Relaxed point defects in In3GaSe3 (Pnnm)

Each is one defect in a periodic cell, named by the atoms that it adds and removes. Nearby atoms may have rearranged, and its site needn't be the most stable one. Unless it was free, the lattice is the bulk crystal's, which may come from another functional.

One Se vacancy (Ga12In36Se35, charge -2), loosely relaxed in r2SCAN:
83
Lattice="0 0 -11.9613 0 -12.342 0 -15.5248 0 0" pbc="T T T"
In -12.685 -6.472 -11.956
Ga -0.74 -4.363 -11.952
In -11.127 -4.14 -11.959
Se -12.025 -1.649 -11.951
In -8.832 -7.552 -11.947
In -6.536 -5.058 -11.945
Se -1.582 -1.986 -11.935
In -4.963 -11.953 -10.571
In -1.411 -10.847 -10.323
Se -6.048 -8.18 -10.092
In -12.156 -10.332 -9.961
Se -11.271 -7.837 -9.964
Se -4.235 -4.503 -9.979
Se -14.68 -4.236 -9.95
Se -9.346 -4.184 -9.955
Ga -8.43 -1.836 -9.962
In -14.518 -1.282 -9.959
In -10.574 -0.318 -9.969
Ga -7.068 -10.515 -9.937
Se -0.772 -8.002 -9.949
In -3.467 -1.929 -9.923
Se -3.536 -10.676 -8.164
Se -13.973 -10.396 -7.978
In -4.363 -8.163 -8.04
In -8.766 -7.443 -8.002
In -2.794 -5.821 -8.003
In -6.541 -4.811 -8.008
Ga -0.663 -4.278 -7.982
In -11.164 -4.163 -7.977
Se -6.956 -1.868 -7.959
Se -1.527 -1.919 -7.976
Se -12.035 -1.665 -7.979
Se -8.608 -10.403 -7.936
Ga -14.814 -8.049 -7.95
In -12.686 -6.519 -7.947
In -4.95 -11.975 -6.054
In -1.248 -10.959 -5.989
Ga -7.089 -10.452 -5.994
In -12.156 -10.353 -5.98
Se -6.147 -8.128 -5.997
Se -0.81 -8.023 -5.981
Se -11.233 -7.863 -5.967
Se -4.214 -4.442 -5.981
Se -14.715 -4.266 -5.976
Se -9.37 -4.234 -5.977
Ga -8.469 -1.896 -5.983
In -3.337 -1.937 -5.989
In -14.5 -1.279 -5.983
In -10.598 -0.355 -5.965
Se -8.565 -10.45 -4.012
Se -13.982 -10.396 -3.99
In -4.369 -8.177 -3.954
Ga -14.814 -8.045 -4.011
In -12.691 -6.516 -4.002
In -2.8 -5.825 -3.971
In -6.558 -4.816 -3.968
Ga -0.669 -4.278 -3.971
In -11.168 -4.162 -3.974
Se -6.962 -1.894 -4.004
Se -1.556 -1.92 -3.972
Se -12.059 -1.674 -3.969
Se -3.556 -10.686 -3.879
In -8.764 -7.49 -3.923
Ga -7.079 -10.508 -1.996
In -12.162 -10.342 -2.011
Se -0.77 -7.994 -2.011
Se -11.276 -7.846 -1.993
Se -4.243 -4.505 -1.987
Se -14.694 -4.229 -2.011
Se -9.348 -4.2 -1.999
In -3.386 -1.982 -1.971
Ga -8.447 -1.855 -2.004
In -10.595 -0.337 -2
Se -6.064 -8.215 -1.895
In -14.557 -1.266 -1.946
In -5.044 -12.095 -1.552
In -1.491 -10.799 -1.647
Se -8.618 -10.442 -0.01
Se -13.948 -10.343 -0.002
In -3.943 -8.803 -0.028
Ga -14.813 -7.99 0.001
In -2.825 -6.056 -0.002
Se -6.962 -1.965 -0.012

One Se vacancy (Ga12In36Se35, charge -4), relaxed in r2SCAN:
83
Lattice="0 0 -11.9613 0 -12.342 0 -15.5248 0 0" pbc="T T T"
Se -13.952 -10.414 -11.953
Se -8.624 -10.422 -11.955
Ga -14.877 -8.08 -11.957
In -8.855 -7.521 -11.943
In -12.785 -6.491 -11.947
In -2.671 -5.563 -11.944
Ga -0.657 -3.615 -11.887
In -2.95 -2.059 -10.42
In -14.627 -1.555 -10.246
In -1.362 -11.088 -10.117
Ga -7.027 -10.507 -9.977
In -12.157 -10.375 -9.958
Se -6.217 -8.093 -9.96
Se -0.842 -8.128 -9.969
Se -11.305 -7.868 -9.963
Se -9.325 -4.233 -9.962
Ga -8.429 -1.879 -9.976
In -10.579 -0.373 -9.96
In -4.963 -12.239 -9.943
Se -4.354 -4.415 -9.905
Se -14.572 -4.502 -9.85
Se -3.527 -10.612 -7.999
Se -14.002 -10.459 -8.002
Ga -14.86 -8.113 -7.989
In -4.398 -8.11 -7.987
In -12.794 -6.487 -7.989
In -2.844 -5.746 -8.009
In -6.649 -4.868 -7.975
Ga -0.603 -4.35 -7.975
In -11.156 -4.195 -7.977
Se -1.422 -1.984 -7.984
Se -6.957 -1.904 -7.97
Se -12.028 -1.706 -8.017
Se -8.59 -10.461 -7.946
In -8.923 -7.53 -7.929
In -4.91 -11.971 -5.971
In -1.243 -10.975 -5.985
Ga -7.102 -10.489 -5.971
In -12.22 -10.39 -5.974
Se -6.201 -8.128 -5.983
Se -0.825 -8.091 -5.98
Se -11.363 -7.892 -5.964
Se -14.65 -4.4 -5.999
Se -4.212 -4.396 -5.979
Se -9.351 -4.227 -5.986
Ga -8.49 -1.877 -5.996
In -3.221 -1.922 -5.997
In -14.599 -1.268 -5.984
In -10.663 -0.398 -5.991
Se -1.349 -1.963 -4.097
Se -14.021 -10.457 -3.953
Se -3.512 -10.541 -4.002
Se -8.602 -10.448 -4.006
Ga -14.866 -8.114 -3.963
In -4.412 -8.044 -3.969
In -8.911 -7.506 -4.012
Ga -0.582 -4.343 -4.009
In -11.171 -4.167 -4.002
Se -6.979 -1.905 -4.018
Se -12.063 -1.683 -3.96
In -12.84 -6.443 -3.927
In -2.845 -5.683 -3.917
In -6.535 -4.829 -3.911
In -4.939 -12.211 -2.057
Se -14.593 -4.478 -2.106
In -1.341 -11.097 -1.952
Ga -7.034 -10.513 -1.981
In -12.171 -10.359 -1.993
Se -6.229 -8.088 -2.003
Se -0.847 -8.12 -1.968
Se -11.322 -7.852 -1.995
Se -9.335 -4.219 -2.012
Se -4.186 -4.224 -2.011
Ga -8.441 -1.868 -1.997
In -10.586 -0.347 -2.036
In -14.743 -1.557 -1.702
In -2.731 -1.811 -1.517
In -6.465 -4.891 -0.075
Se -3.636 -10.563 -0.009
In -4.339 -7.983 -0.011
In -11.117 -4.201 -0.007
Se -6.932 -1.905 -0.01
Se -11.962 -1.698 -0.005

One Se vacancy (Ga12In36Se35, charge -1, atomic moments summing to 0.6 μB), relaxed in r2SCAN:
83
Lattice="0 0 -11.9613 0 -12.342 0 -15.5248 0 0" pbc="T T T"
In -4.058 -8.752 -11.957
In -8.854 -7.512 -11.951
In -12.683 -6.485 -11.957
In -2.811 -6.041 -11.959
In -6.565 -5.003 -11.954
Ga -0.716 -4.373 -11.96
Se -1.54 -2 -11.953
Se -12.04 -1.654 -11.952
In -4.935 -11.922 -10.489
In -1.326 -10.892 -10.251
Se -6.086 -8.142 -10.067
Ga -7.072 -10.455 -9.977
In -12.158 -10.334 -9.96
Se -0.785 -8.023 -9.955
Se -11.268 -7.84 -9.961
Se -4.235 -4.496 -9.988
Se -14.69 -4.255 -9.958
Se -9.346 -4.191 -9.96
In -3.422 -1.947 -9.989
Ga -8.437 -1.847 -9.962
In -14.496 -1.296 -9.954
In -10.583 -0.329 -9.967
Se -3.541 -10.686 -8.152
Se -13.983 -10.394 -7.981
Se -8.57 -10.426 -7.964
In -4.367 -8.169 -8.029
Ga -14.825 -8.045 -7.953
In -8.786 -7.455 -7.986
In -2.803 -5.819 -7.992
In -6.569 -4.816 -8.006
Ga -0.67 -4.277 -7.982
In -11.146 -4.163 -7.969
Se -6.942 -1.87 -7.972
Se -1.562 -1.925 -7.998
Se -12.035 -1.67 -7.974
In -12.687 -6.518 -7.947
In -4.953 -11.994 -6.041
In -1.224 -10.972 -5.99
In -12.171 -10.355 -5.979
Ga -7.074 -10.447 -5.991
Se -6.141 -8.125 -5.987
Se -0.817 -8.026 -5.98
Se -11.238 -7.872 -5.969
Se -4.235 -4.461 -5.979
Se -14.719 -4.254 -5.981
Se -9.335 -4.218 -5.978
In -3.35 -1.964 -5.993
Ga -8.446 -1.873 -5.983
In -14.479 -1.281 -5.982
In -10.597 -0.354 -5.973
Se -8.557 -10.451 -4.001
Se -13.993 -10.395 -3.987
Ga -14.826 -8.043 -4.008
In -12.689 -6.519 -3.999
In -2.799 -5.833 -3.98
In -6.576 -4.808 -3.958
Ga -0.674 -4.275 -3.98
In -11.146 -4.168 -3.99
Se -6.948 -1.862 -3.981
Se -1.578 -1.922 -3.974
Se -12.045 -1.681 -3.98
Se -3.556 -10.706 -3.865
In -4.366 -8.187 -3.948
In -8.778 -7.493 -3.932
Ga -7.093 -10.453 -1.98
In -12.168 -10.342 -2.013
Se -0.784 -8.005 -2.004
Se -11.27 -7.852 -1.995
Se -4.234 -4.518 -1.974
Se -14.699 -4.242 -2.012
Se -9.346 -4.201 -1.998
In -3.369 -2.002 -1.956
Ga -8.454 -1.858 -1.994
In -14.523 -1.279 -1.966
In -10.603 -0.343 -1.998
Se -6.086 -8.177 -1.902
In -1.448 -10.832 -1.67
In -5.046 -12.081 -1.645
Se -13.948 -10.354 -0.001
Se -8.625 -10.424 -0.005
Ga -14.816 -8.004 0
In -11.133 -4.142 0.001
Se -6.959 -1.937 -0.007

One Se vacancy (Ga12In36Se35, charge -3, atomic moments summing to 0.6 μB), relaxed in r2SCAN:
83
Lattice="0 0 -11.9613 0 -12.342 0 -15.5248 0 0" pbc="T T T"
Se -13.943 -10.423 -11.956
Ga -14.862 -8.09 -11.956
In -8.866 -7.511 -11.956
In -12.767 -6.505 -11.953
Se -3.644 -10.537 -11.95
In -2.639 -5.589 -11.936
In -3.101 -1.982 -10.429
In -14.562 -1.535 -10.213
In -1.317 -11.073 -10.086
Ga -7.061 -10.468 -9.969
In -12.149 -10.375 -9.959
Se -6.237 -8.075 -9.96
Se -0.837 -8.12 -9.974
Se -11.292 -7.871 -9.961
Se -9.321 -4.239 -9.955
Ga -8.429 -1.883 -9.97
In -4.993 -12.152 -9.927
Se -14.581 -4.469 -9.882
Se -4.304 -4.398 -9.935
In -10.575 -0.371 -9.944
Se -1.484 -1.973 -8.078
Se -3.535 -10.609 -7.995
Se -14.001 -10.456 -8.002
Ga -14.861 -8.107 -7.992
In -4.404 -8.107 -7.997
In -12.771 -6.511 -7.973
In -2.839 -5.756 -8.014
In -6.645 -4.849 -7.977
Ga -0.625 -4.329 -8.005
In -11.16 -4.197 -7.98
Se -6.948 -1.888 -7.967
Se -12.053 -1.708 -8.009
Se -8.593 -10.444 -7.938
In -8.924 -7.511 -7.923
In -4.909 -11.985 -5.97
In -1.222 -10.995 -5.987
Ga -7.087 -10.478 -5.974
In -12.216 -10.407 -5.98
Se -6.188 -8.125 -5.979
Se -0.828 -8.092 -5.992
Se -11.346 -7.916 -5.971
Se -4.184 -4.402 -5.975
Se -14.69 -4.341 -6.007
Se -9.344 -4.226 -5.994
Ga -8.479 -1.876 -5.992
In -3.203 -1.925 -5.98
In -14.566 -1.309 -5.968
In -10.657 -0.405 -5.983
Se -3.51 -10.57 -3.983
Se -14.024 -10.468 -3.964
Se -8.593 -10.459 -4.004
Ga -14.868 -8.122 -3.98
In -4.402 -8.071 -3.964
In -8.906 -7.499 -4.02
Ga -0.601 -4.338 -3.993
In -11.169 -4.189 -4.011
Se -6.961 -1.887 -4.018
Se -12.073 -1.699 -3.963
In -12.816 -6.481 -3.943
In -2.831 -5.722 -3.93
In -6.552 -4.807 -3.935
Se -1.424 -1.967 -3.941
Se -14.563 -4.505 -2.119
In -4.94 -12.1 -2.012
Ga -7.064 -10.478 -1.992
In -12.169 -10.372 -2.007
Se -6.242 -8.084 -2.01
Se -0.836 -8.131 -1.969
Se -11.319 -7.866 -2.01
Se -4.198 -4.285 -2.005
Se -9.333 -4.231 -2.021
Ga -8.439 -1.882 -2.008
In -10.577 -0.356 -2.037
In -1.321 -11.076 -1.894
In -14.603 -1.553 -1.748
In -2.977 -1.868 -1.493
Se -8.617 -10.428 -0.006
In -4.355 -7.96 -0.01
In -6.493 -4.89 -0.041
In -11.106 -4.214 -0.008
Ga -0.552 -3.713 -0.01
Se -6.943 -1.912 -0.013
Se -11.946 -1.705 -0.001

One interstitial In atom (Ga12In37Se36, charge +1), relaxed in r2SCAN:
85
Lattice="0 0 -11.9613 0 -12.342 0 -15.5248 0 0" pbc="T T T"
Ga -0.755 -4.307 -11.951
In -11.043 -4.18 -11.951
Se -8.568 -10.424 -11.924
Ga -14.782 -8.023 -11.95
In -8.84 -7.458 -11.89
In -12.665 -6.477 -11.934
In -6.672 -4.899 -11.949
Se -6.859 -1.898 -11.936
In -4.996 -12.04 -9.962
In -1.086 -11.021 -9.98
Ga -7.065 -10.443 -9.953
Se -6.122 -8.136 -9.958
Se -0.757 -8.075 -9.955
Se -14.767 -4.243 -9.976
Se -9.258 -4.204 -9.951
In -3.544 -2.077 -9.954
Ga -8.37 -1.859 -9.955
In -10.451 -0.264 -9.966
In -12.133 -10.356 -9.948
Se -11.262 -7.852 -9.949
Se -4.287 -4.597 -9.95
In -14.508 -1.334 -9.909
Se -3.465 -10.727 -7.962
Se -8.573 -10.424 -7.979
In -4.333 -8.235 -7.961
Ga -14.794 -8.033 -7.961
In -8.843 -7.453 -7.99
In -12.678 -6.484 -7.97
In -2.8 -5.898 -7.969
In -6.655 -4.902 -7.965
Ga -0.734 -4.31 -7.982
In -11.063 -4.181 -7.96
Se -1.723 -1.989 -7.969
Se -6.866 -1.903 -7.977
Se -11.843 -1.663 -7.96
Se -13.903 -10.374 -7.917
In -14.481 -1.396 -6.714
In -5.03 -12.055 -6.003
Ga -7.095 -10.46 -5.981
In -11.975 -10.296 -6.024
Se -6.17 -8.135 -5.996
Se -11.205 -7.768 -5.979
Se -4.281 -4.59 -5.984
Se -14.751 -4.179 -5.997
Se -9.262 -4.21 -5.966
In -3.536 -2.067 -5.988
Ga -8.353 -1.863 -5.983
In -10.442 -0.302 -5.98
In -1.217 -10.927 -5.925
Se -0.766 -8.018 -5.95
Se -3.578 -10.696 -3.986
Se -8.577 -10.435 -3.978
Se -13.71 -10.214 -3.959
In -4.388 -8.178 -3.981
Ga -14.8 -7.908 -3.972
In -8.801 -7.456 -3.979
In -12.626 -6.438 -3.969
In -2.789 -5.86 -3.987
In -6.651 -4.889 -4.001
Ga -0.721 -4.232 -3.975
In -11.054 -4.106 -3.966
Se -1.788 -1.985 -3.977
Se -6.859 -1.907 -3.991
Se -11.827 -1.581 -3.978
In -14.636 -0.529 -3.915
In -5.029 -12.043 -1.98
In -1.222 -10.905 -2.042
Ga -7.099 -10.455 -1.977
Se -6.183 -8.127 -1.975
Se -0.761 -8.003 -1.983
Se -11.183 -7.762 -1.968
Se -4.304 -4.6 -1.977
Se -14.76 -4.169 -1.962
Se -9.238 -4.202 -1.985
In -3.574 -2.076 -1.984
Ga -8.334 -1.852 -1.977
In -10.433 -0.303 -1.99
In -11.953 -10.288 -1.914
In -14.501 -1.393 -1.116
Se -3.484 -10.727 -0.016
Se -13.886 -10.363 -0.022
In -4.349 -8.229 -0.007
In -2.819 -5.894 -0.001
Se -1.762 -1.997 -0.008
Se -11.824 -1.663 -0.004

One interstitial In atom (Ga12In37Se36, charge +3), relaxed in r2SCAN:
85
Lattice="0 0 -11.9613 0 -12.342 0 -15.5248 0 0" pbc="T T T"
In -6.68 -4.909 -11.953
Se -3.664 -10.689 -11.936
Se -8.604 -10.484 -11.927
Se -13.82 -10.328 -11.909
In -4.594 -8.207 -11.942
Ga -14.787 -8.06 -11.899
In -8.868 -7.514 -11.882
In -12.875 -6.237 -11.946
Ga -0.74 -4.343 -11.927
In -10.944 -4.196 -11.915
Se -1.706 -2.076 -11.94
Se -6.929 -1.935 -11.931
Se -11.873 -1.714 -11.932
In -1.127 -11.086 -10.077
In -14.371 -1.316 -10.071
Ga -7.1 -10.488 -9.951
Se -0.849 -8.08 -9.988
Se -14.694 -4.317 -10.015
In -4.992 -12.05 -9.92
In -12.082 -10.357 -9.874
Se -6.252 -8.134 -9.857
Se -4.333 -4.563 -9.875
In -3.444 -2.054 -9.905
Ga -8.43 -1.916 -9.949
In -10.544 -0.364 -9.925
Se -11.16 -7.856 -9.816
Se -9.262 -4.277 -9.844
In -4.238 -8.284 -8.052
Se -3.427 -10.777 -7.993
Se -14.054 -10.414 -8.001
Ga -14.919 -8.074 -7.955
In -12.858 -6.458 -7.957
In -2.669 -5.958 -8.04
Ga -0.62 -4.328 -7.973
In -11.277 -4.14 -8.042
Se -1.484 -1.986 -8.025
Se -12.091 -1.646 -7.978
Se -8.579 -10.516 -7.89
In -6.2 -4.512 -7.884
Se -6.942 -1.867 -7.905
In -9.355 -7.895 -7.77
In -7.744 -6.186 -6.105
Se -5.901 -8.343 -5.959
Se -4.017 -4.486 -5.965
Se -14.671 -4.331 -5.963
In -14.456 -1.347 -5.963
In -4.855 -12.067 -5.941
In -1.073 -11.05 -5.918
Ga -7.03 -10.585 -5.924
In -12.355 -10.42 -5.932
Se -0.86 -8.074 -5.926
Se -11.506 -7.9 -5.918
Se -9.627 -4.065 -5.941
In -3.162 -1.963 -5.946
Ga -8.503 -1.827 -5.938
In -10.667 -0.323 -5.948
In -6.25 -4.619 -4.082
Se -8.6 -10.502 -3.991
Se -6.943 -1.92 -3.997
Se -3.444 -10.752 -3.906
Se -14.037 -10.409 -3.857
Ga -14.906 -8.071 -3.919
In -9.16 -7.737 -3.935
In -2.664 -5.964 -3.91
Ga -0.606 -4.338 -3.936
Se -1.473 -2 -3.874
Se -12.097 -1.627 -3.902
In -4.272 -8.262 -3.849
In -12.846 -6.449 -3.842
In -11.286 -4.121 -3.847
Se -6.291 -8.127 -2.054
In -4.996 -12.053 -1.975
Ga -7.115 -10.504 -1.967
In -12.068 -10.329 -1.979
Se -11.222 -7.812 -1.988
Se -4.338 -4.575 -2.047
Se -9.277 -4.277 -2.041
In -3.454 -2.065 -2.008
Ga -8.425 -1.921 -1.956
In -10.529 -0.348 -1.981
Se -0.837 -8.082 -1.865
Se -14.679 -4.336 -1.889
In -1.161 -11.095 -1.811
In -14.389 -1.318 -1.818
In -2.647 -6.175 -0.046

One interstitial In atom (Ga12In37Se36, charge -1), loosely relaxed in r2SCAN:
85
Lattice="0 0 -11.9613 0 -12.342 0 -15.5248 0 0" pbc="T T T"
Se -3.729 -10.749 -11.959
Se -8.673 -10.429 -11.958
Se -13.65 -10.277 -11.928
In -12.706 -6.393 -11.941
In -6.693 -4.884 -11.938
Se -6.929 -1.925 -11.947
In -14.457 -1.247 -10.27
In -5.104 -12.076 -9.964
Ga -7.18 -10.489 -9.966
Se -6.29 -8.133 -9.976
Se -0.711 -8.11 -9.965
Se -4.298 -4.57 -9.979
Se -14.783 -4.226 -10.011
In -3.5 -2.041 -9.961
In -10.479 -0.28 -9.958
In -0.907 -11.003 -9.925
In -11.847 -10.194 -9.949
Se -11.157 -7.654 -9.95
Se -9.346 -4.201 -9.935
Ga -8.418 -1.883 -9.948
Se -3.758 -10.718 -7.982
Se -8.661 -10.429 -7.959
Se -13.657 -10.298 -7.973
In -4.477 -8.201 -7.984
Ga -14.748 -8.042 -7.971
In -2.823 -5.913 -8.014
In -6.683 -4.883 -7.985
Ga -0.742 -4.299 -8.007
In -11.209 -4.036 -7.983
Se -1.688 -1.994 -7.978
Se -6.924 -1.924 -7.968
Se -12.063 -1.545 -7.991
In -8.842 -7.419 -7.938
In -12.721 -6.394 -7.948
In -0.964 -11.092 -6.921
In -5.069 -12.041 -5.967
Ga -7.171 -10.492 -5.971
In -11.908 -10.209 -5.968
Se -0.734 -8.205 -6.009
Se -6.258 -8.143 -5.969
Se -11.207 -7.665 -5.959
Se -4.307 -4.628 -6.018
Se -14.782 -4.309 -5.996
Se -9.389 -4.188 -5.999
In -3.572 -2.076 -6.043
Ga -8.436 -1.877 -5.986
In -10.511 -0.284 -6.008
In -14.364 -1.381 -5.786
In -0.769 -11.812 -4.033
Se -3.656 -10.791 -3.975
Se -8.677 -10.411 -3.984
Se -13.673 -10.298 -3.967
In -4.443 -8.287 -3.987
Ga -14.812 -8.083 -3.98
In -8.868 -7.427 -3.975
In -12.758 -6.435 -3.953
In -2.859 -5.965 -4.009
In -6.702 -4.906 -4.034
Ga -0.737 -4.435 -3.995
In -11.168 -4.106 -3.977
Se -1.867 -2.184 -4.005
Se -6.925 -1.935 -4.017
Se -11.944 -1.587 -3.966
In -5.076 -12.04 -1.999
Ga -7.182 -10.498 -1.998
In -11.893 -10.22 -1.978
Se -0.741 -8.197 -1.952
Se -6.262 -8.148 -2.005
Se -11.198 -7.674 -1.98
Se -4.355 -4.651 -2.006
Se -14.784 -4.257 -2.017
Se -9.318 -4.213 -2.008
In -3.63 -2.105 -1.987
Ga -8.394 -1.883 -2.003
In -10.446 -0.268 -2.001
In -14.463 -1.27 -1.931
In -0.908 -11.158 -1.04
In -4.474 -8.232 -0.002
Ga -14.754 -8.02 -0.002
In -8.839 -7.428 -0.005
In -2.842 -5.931 -0.016
Ga -0.764 -4.324 -0.026
In -11.107 -4.092 0
Se -1.772 -2.033 -0.046
Se -11.898 -1.587 -0.01

One interstitial In atom (Ga12In37Se36, charge -3), relaxed in r2SCAN:
85
Lattice="0 0 -11.9613 0 -12.342 0 -15.5248 0 0" pbc="T T T"
Ga -14.796 -8.061 -11.952
In -4.365 -7.989 -11.95
Ga -0.623 -4.266 -11.95
Se -13.9 -10.379 -11.928
Se -3.253 -10.333 -11.895
In -2.871 -5.616 -11.932
In -11.223 -4.146 -11.923
Se -12.034 -1.658 -11.912
In -1.209 -10.862 -9.956
Ga -7.186 -10.43 -10.002
In -12.061 -10.299 -9.975
Se -6.242 -8.092 -9.989
Se -0.742 -8.001 -9.964
Se -11.209 -7.798 -10.008
Se -9.363 -4.327 -9.972
Se -4.339 -4.278 -9.967
Ga -8.578 -1.976 -9.955
In -3.273 -1.826 -9.96
In -10.584 -0.318 -9.966
In -4.992 -11.945 -9.914
Se -14.705 -4.27 -9.939
In -14.687 -1.157 -9.905
Se -8.743 -10.431 -8.089
Se -13.872 -10.362 -8.001
Se -3.29 -10.312 -8.039
Ga -14.777 -8.039 -8.001
In -4.405 -7.974 -7.996
In -8.923 -7.551 -7.98
In -12.705 -6.48 -8.003
In -2.905 -5.622 -7.982
Ga -0.665 -4.261 -7.951
In -11.173 -4.163 -7.988
Se -11.982 -1.675 -7.989
In -6.692 -5.026 -7.908
Se -7.139 -2.124 -7.923
Se -1.573 -1.931 -7.868
In -5.211 0 -7.063
In -1.229 -10.891 -6.113
Ga -7.016 -10.56 -6.106
In -14.632 -1.117 -6.074
In -12.136 -10.353 -5.972
Se -0.742 -8.017 -6.035
Se -11.253 -7.86 -5.979
Se -14.616 -4.35 -6.044
Se -6.111 -8.182 -5.94
Se -4.277 -4.363 -5.937
Se -9.474 -4.332 -5.932
Ga -8.606 -2.011 -5.924
In -10.658 -0.401 -5.938
In -3.386 -1.808 -5.59
In -5.197 -12.16 -4.007
Se -8.486 -10.547 -4
Se -13.963 -10.43 -3.993
Se -3.02 -10.323 -4.034
Ga -14.851 -8.098 -4.005
In -4.224 -8.022 -3.992
In -8.813 -7.616 -3.989
In -12.757 -6.553 -4.014
In -2.761 -5.619 -3.988
Ga -0.472 -4.278 -3.963
In -11.332 -4.159 -3.984
Se -7.1 -2.186 -3.965
Se -12.153 -1.668 -3.982
In -6.554 -5.071 -3.947
Se -0.99 -1.878 -3.928
In -3.317 -1.74 -2.321
Ga -6.966 -10.643 -1.988
In -12.156 -10.352 -1.998
Se -6.071 -8.272 -2.034
Se -0.755 -8.038 -1.975
Se -11.286 -7.853 -2.024
Se -9.517 -4.323 -2.018
Se -4.19 -4.294 -2.009
Ga -8.633 -2.011 -2.024
In -10.689 -0.404 -2.008
In -1.285 -10.885 -1.927
Se -14.587 -4.396 -1.911
In -14.654 -1.014 -1.852
In -5.193 -0.038 -0.826
In -8.885 -7.545 -0.082
In -6.606 -5.001 -0.133
Se -8.663 -10.449 -0.002
In -12.755 -6.465 -0.041
Se -7.153 -2.133 -0.042
Se -1.501 -1.924 -0.049

One interstitial In atom (Ga12In37Se36, charge +2, atomic moments summing to 0.6 μB), loosely relaxed in r2SCAN:
85
Lattice="0 0 -11.9613 0 -12.342 0 -15.5248 0 0" pbc="T T T"
Se -3.606 -10.7 -11.923
Se -8.576 -10.472 -11.918
Se -13.887 -10.365 -11.919
In -4.521 -8.216 -11.922
Ga -14.813 -8.069 -11.916
In -8.861 -7.508 -11.939
In -12.826 -6.336 -11.935
In -6.663 -4.895 -11.919
Ga -0.712 -4.335 -11.929
In -11.002 -4.193 -11.922
Se -1.642 -2.041 -11.932
Se -6.949 -1.929 -11.935
Se -11.92 -1.709 -11.932
In -14.407 -1.319 -10.059
In -1.116 -11.079 -10.031
Se -0.849 -8.075 -9.979
Se -14.689 -4.314 -9.994
In -4.971 -12.061 -9.92
Ga -7.075 -10.492 -9.936
In -12.127 -10.365 -9.903
Se -6.221 -8.138 -9.857
Se -11.241 -7.864 -9.885
Se -4.263 -4.565 -9.886
Se -9.295 -4.264 -9.863
In -3.406 -2.056 -9.916
Ga -8.447 -1.909 -9.948
In -10.561 -0.356 -9.934
Se -3.427 -10.785 -7.98
Se -14.043 -10.414 -7.987
In -4.235 -8.28 -8.02
Ga -14.914 -8.072 -7.957
In -12.836 -6.473 -7.971
In -2.684 -5.938 -7.979
Ga -0.621 -4.326 -7.965
In -11.279 -4.135 -8.025
Se -1.494 -1.987 -7.997
Se -12.103 -1.636 -7.987
Se -8.561 -10.533 -7.896
In -9.221 -7.827 -7.949
In -6.292 -4.554 -7.947
Se -6.962 -1.858 -7.911
In -7.764 -6.202 -6.046
Se -14.668 -4.321 -5.957
In -14.462 -1.34 -5.96
In -10.679 -0.327 -5.959
In -4.854 -12.075 -5.927
In -1.067 -11.06 -5.921
Ga -7.018 -10.582 -5.93
In -12.312 -10.381 -5.941
Se -5.907 -8.337 -5.945
Se -0.858 -8.079 -5.932
Se -11.434 -7.883 -5.95
Se -4.09 -4.521 -5.947
Se -9.616 -4.061 -5.947
In -3.216 -2.02 -5.944
Ga -8.511 -1.81 -5.942
Se -8.57 -10.519 -3.978
Se -6.962 -1.888 -3.996
Se -3.425 -10.77 -3.898
Se -14.035 -10.411 -3.891
In -4.245 -8.269 -3.865
Ga -14.909 -8.071 -3.921
In -9.149 -7.761 -3.924
In -12.837 -6.466 -3.908
In -2.695 -5.928 -3.916
In -6.386 -4.657 -3.926
Ga -0.612 -4.334 -3.935
In -11.286 -4.126 -3.873
Se -1.488 -1.994 -3.898
Se -12.099 -1.622 -3.908
In -4.974 -12.056 -1.955
Ga -7.084 -10.496 -1.953
In -12.118 -10.34 -1.974
Se -6.227 -8.141 -2.024
Se -11.279 -7.827 -1.996
Se -4.276 -4.558 -1.997
Se -9.303 -4.262 -2.032
In -3.413 -2.053 -1.984
Ga -8.444 -1.906 -1.964
In -10.553 -0.339 -1.971
Se -0.845 -8.082 -1.889
Se -14.673 -4.336 -1.909
In -14.406 -1.331 -1.855
In -1.123 -11.093 -1.823
In -2.69 -6.08 0
